Relaxed structures: Nb2C

Films of Nb2C with (10-10) faces were cut to different thicknesses. Each has the bulk's composition, and bare surfaces. The in-plane lattice was held at the bulk's, and all atoms relaxed.

The (10-10) surface of Nb2C (P-31m), 6.2 Å film, relaxed in r2SCAN:
12
Lattice="5.4314 0 0 0 4.9484 0 0 0 17.6652" pbc="T T F"
C 2.716 0 6.531
Nb 4.431 1.07 6.662
Nb 1 3.879 6.662
C 0 2.474 7.971
Nb 1.788 1.261 8.069
Nb 3.643 3.688 8.069
Nb 4.504 1.261 9.596
Nb 0.928 3.688 9.596
C 2.716 2.474 9.694
Nb 1.716 1.07 11.004
Nb 3.716 3.879 11.004
C 0 0 11.135

The (10-10) surface of Nb2C (P-31m), 6.2 Å film, relaxed in PBEsol:
12
Lattice="5.3867 0 0 0 4.9236 0 0 0 17.6652" pbc="T T F"
C 2.693 0 6.548
Nb 4.415 1.067 6.673
Nb 0.972 3.857 6.673
C 0 2.462 7.988
Nb 1.779 1.257 8.068
Nb 3.608 3.666 8.068
Nb 4.472 1.257 9.597
Nb 0.915 3.666 9.597
C 2.693 2.462 9.677
Nb 1.721 1.067 10.993
Nb 3.665 3.857 10.993
C 0 0 11.118

The (10-10) surface of Nb2C (P-31m), 10.9 Å film, relaxed in r2SCAN:
21
Lattice="5.4314 0 0 0 4.9484 0 0 0 22.3304" pbc="T T F"
C 2.716 0 6.539
Nb 4.431 1.077 6.632
Nb 1 3.872 6.632
C 0 2.474 7.957
Nb 1.779 1.257 8.061
Nb 3.653 3.691 8.061
Nb 4.54 1.241 9.583
C 2.716 2.474 9.619
Nb 0.892 3.707 9.583
C 0 0 11.165
Nb 1.842 1.219 11.165
Nb 3.59 3.729 11.165
Nb 4.54 1.241 12.747
C 2.716 2.474 12.712
Nb 0.892 3.707 12.747
Nb 1.779 1.257 14.269
Nb 3.653 3.691 14.269
C 0 2.474 14.373
Nb 4.431 1.077 15.698
Nb 1 3.872 15.698
C 2.716 0 15.791

The (10-10) surface of Nb2C (P-31m), 10.9 Å film, relaxed in PBEsol:
21
Lattice="5.3867 0 0 0 4.9236 0 0 0 22.3304" pbc="T T F"
C 2.693 0 6.572
Nb 4.417 1.076 6.66
Nb 0.97 3.848 6.66
C 0 2.462 7.994
Nb 1.77 1.253 8.075
Nb 3.617 3.671 8.075
Nb 4.498 1.236 9.593
C 2.693 2.462 9.63
Nb 0.889 3.687 9.593
C 0 0 11.165
Nb 1.814 1.223 11.165
Nb 3.572 3.701 11.165
Nb 4.498 1.236 12.737
C 2.693 2.462 12.701
Nb 0.889 3.687 12.737
Nb 1.77 1.253 14.256
C 0 2.462 14.337
Nb 3.617 3.671 14.256
Nb 4.417 1.076 15.67
Nb 0.97 3.848 15.67
C 2.693 0 15.758

The (10-10) surface of Nb2C (P-31m), 15.6 Å film, relaxed in r2SCAN:
30
Lattice="5.4314 0 0 0 4.9484 0 0 0 26.9957" pbc="T T F"
C 2.716 0 6.517
Nb 4.43 1.077 6.611
Nb 1.002 3.871 6.611
C 0 2.474 7.939
Nb 1.779 1.257 8.041
Nb 3.653 3.691 8.041
Nb 4.536 1.238 9.564
C 2.716 2.474 9.593
Nb 0.895 3.71 9.564
Nb 1.84 1.228 11.145
Nb 3.592 3.721 11.145
C 0 0 11.152
Nb 4.521 1.236 12.734
C 2.716 2.474 12.705
Nb 0.911 3.712 12.734
Nb 1.805 1.236 14.262
C 0 2.474 14.29
Nb 3.627 3.712 14.262
C 2.716 0 15.844
Nb 4.555 1.228 15.851
Nb 0.876 3.721 15.851
Nb 1.821 1.238 17.431
C 0 2.474 17.402
Nb 3.611 3.71 17.431
Nb 4.494 1.257 18.954
Nb 0.937 3.691 18.954
C 2.716 2.474 19.057
Nb 1.714 1.077 20.384
Nb 3.717 3.871 20.384
C 0 0 20.479

The (10-10) surface of Nb2C (P-31m), 15.6 Å film, relaxed in PBEsol:
30
Lattice="5.3867 0 0 0 4.9236 0 0 0 26.9957" pbc="T T F"
C 2.693 0 6.571
Nb 4.417 1.075 6.66
Nb 0.97 3.849 6.66
C 0 2.462 7.997
Nb 1.769 1.253 8.074
Nb 3.618 3.67 8.074
Nb 4.495 1.232 9.595
C 2.693 2.462 9.622
Nb 0.892 3.691 9.595
C 0 0 11.172
Nb 1.815 1.229 11.164
Nb 3.572 3.695 11.164
Nb 4.485 1.234 12.738
C 2.693 2.462 12.711
Nb 0.902 3.689 12.738
Nb 1.792 1.234 14.258
C 0 2.462 14.285
Nb 3.595 3.689 14.258
C 2.693 0 15.823
Nb 4.508 1.229 15.831
Nb 0.878 3.695 15.831
Nb 1.801 1.232 17.4
C 0 2.462 17.373
Nb 3.585 3.691 17.4
Nb 4.462 1.253 18.921
Nb 0.925 3.67 18.921
C 2.693 2.462 18.999
Nb 1.724 1.075 20.335
Nb 3.663 3.849 20.335
C 0 0 20.424

The (10-10) surface of Nb2C (P-31m), 20.2 Å film, relaxed in r2SCAN:
39
Lattice="5.4314 0 0 0 4.9484 0 0 0 31.6609" pbc="T T F"
C 2.716 0 6.498
Nb 4.43 1.077 6.593
Nb 1.001 3.872 6.593
C 0 2.474 7.919
Nb 1.779 1.257 8.023
Nb 3.652 3.691 8.023
Nb 4.538 1.239 9.546
Nb 0.894 3.709 9.546
C 2.716 2.474 9.575
C 0 0 11.131
Nb 1.839 1.228 11.126
Nb 3.593 3.721 11.126
Nb 4.518 1.237 12.714
C 2.716 2.474 12.689
Nb 0.913 3.712 12.714
Nb 1.802 1.231 14.242
Nb 3.629 3.717 14.242
C 0 2.474 14.265
C 2.716 0 15.83
Nb 4.553 1.233 15.83
Nb 0.878 3.716 15.83
Nb 1.802 1.231 17.419
C 0 2.474 17.396
Nb 3.629 3.717 17.419
Nb 4.518 1.237 18.947
Nb 0.913 3.712 18.947
C 2.716 2.474 18.972
C 0 0 20.529
Nb 1.839 1.228 20.535
Nb 3.593 3.721 20.535
Nb 4.538 1.239 22.114
C 2.716 2.474 22.086
Nb 0.894 3.709 22.114
Nb 1.779 1.257 23.638
Nb 3.652 3.691 23.638
C 0 2.474 23.742
Nb 4.43 1.077 25.068
Nb 1.001 3.872 25.068
C 2.716 0 25.163

The (10-10) surface of Nb2C (P-31m), 20.2 Å film, relaxed in PBEsol:
39
Lattice="5.3867 0 0 0 4.9236 0 0 0 31.6609" pbc="T T F"
C 2.693 0 6.573
Nb 4.418 1.075 6.661
Nb 0.969 3.849 6.661
C 0 2.462 7.996
Nb 1.77 1.254 8.074
Nb 3.617 3.67 8.074
Nb 4.496 1.234 9.597
C 2.693 2.462 9.623
Nb 0.891 3.69 9.597
C 0 0 11.172
Nb 1.815 1.229 11.164
Nb 3.571 3.695 11.164
Nb 4.483 1.236 12.736
C 2.693 2.462 12.713
Nb 0.904 3.688 12.736
Nb 1.79 1.23 14.258
C 0 2.462 14.278
Nb 3.597 3.693 14.258
C 2.693 0 15.83
Nb 4.51 1.231 15.83
Nb 0.876 3.693 15.83
Nb 1.79 1.23 17.403
C 0 2.462 17.383
Nb 3.597 3.693 17.403
Nb 4.483 1.236 18.925
C 2.693 2.462 18.948
Nb 0.904 3.688 18.925
C 0 0 20.489
Nb 1.815 1.229 20.497
Nb 3.571 3.695 20.497
C 2.693 2.462 22.038
Nb 4.496 1.234 22.063
Nb 0.891 3.69 22.063
Nb 1.77 1.254 23.587
Nb 3.617 3.67 23.587
C 0 2.462 23.665
Nb 4.418 1.075 25
Nb 0.969 3.849 25
C 2.693 0 25.088
